Relaxed structures from a DFT study of the aqueous cleavage of the Si-O bond of Si(CH3)(OH)2-OSi(OH)3 (a cluster model of a low-k organosilicate) by HF; 3 further explicit waters

They can include metastable forms and fragments. Learned potentials proposed many of the starting structures.

The reactants' complex (1 C, 1 F, 15 H, 9 O and 2 Si atoms, singlet), relaxed in B3LYP-D4 in a continuum of water:
28
pbc="F F F"
C 2.356 0.645 -2.487
Si 0.883 0.763 -1.397
O -0.198 -0.485 -1.628
O 0.06 2.146 -1.693
O 1.339 0.697 0.186
Si 0.792 0.502 1.711
O 2.02 0.608 2.783
O -0.326 1.623 2.084
O 0.171 -1.007 1.873
F -1.899 2.264 0.094
O -2.585 0.053 -0.553
O -2.547 -1.319 1.621
O 0.585 -2.701 -0.215
H 3.06 1.467 -2.283
H 2.88 -0.31 -2.319
H 2.06 0.695 -3.547
H 0.063 -1.357 -1.242
H -0.698 2.337 -1.085
H 2.44 1.469 2.927
H -0.962 1.908 1.372
H 0.396 -1.679 1.181
H -3.046 -0.895 2.337
H -2.36 1.059 -0.252
H -1.756 -0.246 -1.035
H -1.594 -1.211 1.86
H -2.629 -0.504 0.308
H 1.482 -3.034 -0.381
H 0.014 -3.486 -0.217

The products' complex (1 C, 1 F, 15 H, 9 O and 2 Si atoms, singlet), relaxed in B3LYP-D4 in a continuum of water:
28
pbc="F F F"
C 3.869 0.457 1.381
Si 2.183 -0.174 1.029
O 1.073 1.029 0.956
O 2.192 -1.083 -0.324
O -0.16 -1.066 -1.693
Si -1.467 -1.804 -1.013
O -1.555 -3.334 -1.571
O -1.271 -1.983 0.598
O -2.832 -0.989 -1.388
F 1.711 -1.129 2.263
O -2.607 1.571 -0.47
O -0.081 1.629 -1.496
O -1.423 0.508 1.745
H 4.596 -0.37 1.394
H 3.9 0.966 2.357
H 4.178 1.175 0.604
H 0.161 0.87 1.327
H 1.356 -1.168 -0.847
H -1.541 -3.482 -2.529
H -1.34 -1.159 1.138
H -2.888 -0.043 -1.105
H -0.17 -0.077 -1.779
H -1.768 1.821 -0.924
H -3.229 2.302 -0.605
H 0.467 1.589 -0.678
H 0.382 2.218 -2.111
H -1.745 0.721 2.634
H -1.991 1.005 1.107

An intermediate (1 C, 1 F, 15 H, 9 O and 2 Si atoms, singlet), relaxed in B3LYP-D4 in a continuum of water:
28
pbc="F F F"
C 1.151 -1.545 -1.99
Si 0.668 -1.656 -0.186
O -0.988 -1.61 0.257
O 1.849 -1.822 1.016
O 0.692 0.125 0.034
Si 1.271 1.184 1.093
O 0.043 1.455 2.176
O 1.588 2.659 0.456
O 2.621 0.615 1.827
F 0.513 -3.411 -0.236
O -0.796 1.438 -1.888
O -3.055 1.707 -0.462
O -2.176 0.264 1.436
H 1.947 -0.799 -2.139
H 0.281 -1.207 -2.579
H 1.482 -2.508 -2.404
H -1.404 -2.484 0.306
H 2.076 -2.741 1.215
H 0.141 2.108 2.885
H 2.371 2.762 -0.106
H 2.638 -0.367 1.741
H -1.713 -0.539 0.95
H -0.852 0.866 -2.668
H -0.245 0.933 -1.241
H -2.591 0.852 0.69
H -3.813 1.307 -0.918
H -2.284 1.625 -1.09
H -1.416 0.792 1.827

An intermediate (1 C, 1 F, 15 H, 9 O and 2 Si atoms, singlet), relaxed in B3LYP-D4 in a continuum of water:
28
pbc="F F F"
C 0.503 2.19 -1.879
Si 0.957 0.826 -0.705
O 2.133 -0.312 -1.022
O -0.149 -0.416 -1.883
O -0.102 0.527 0.522
Si -0.728 -0.448 1.644
O -2.346 -0.467 1.313
O -0.098 -1.954 1.586
O -0.476 0.15 3.137
F 2.012 1.767 0.286
O -2.775 -0.06 -1.427
O 0.055 -2.988 -0.957
O 1.755 1.678 3.039
H 1.091 2.093 -2.806
H 0.71 3.179 -1.445
H -0.56 2.141 -2.158
H 2.976 -0.131 -0.581
H -3.084 0.846 -1.583
H -2.923 -1.082 1.79
H -0.063 -2.401 0.707
H 0.348 0.7 3.225
H -0.033 -1.371 -1.651
H -2.763 -0.162 -0.449
H -1.129 -0.246 -1.796
H -0.657 -3.589 -1.231
H 0.879 -3.463 -1.151
H 2.554 1.267 3.403
H 1.912 1.727 2.072
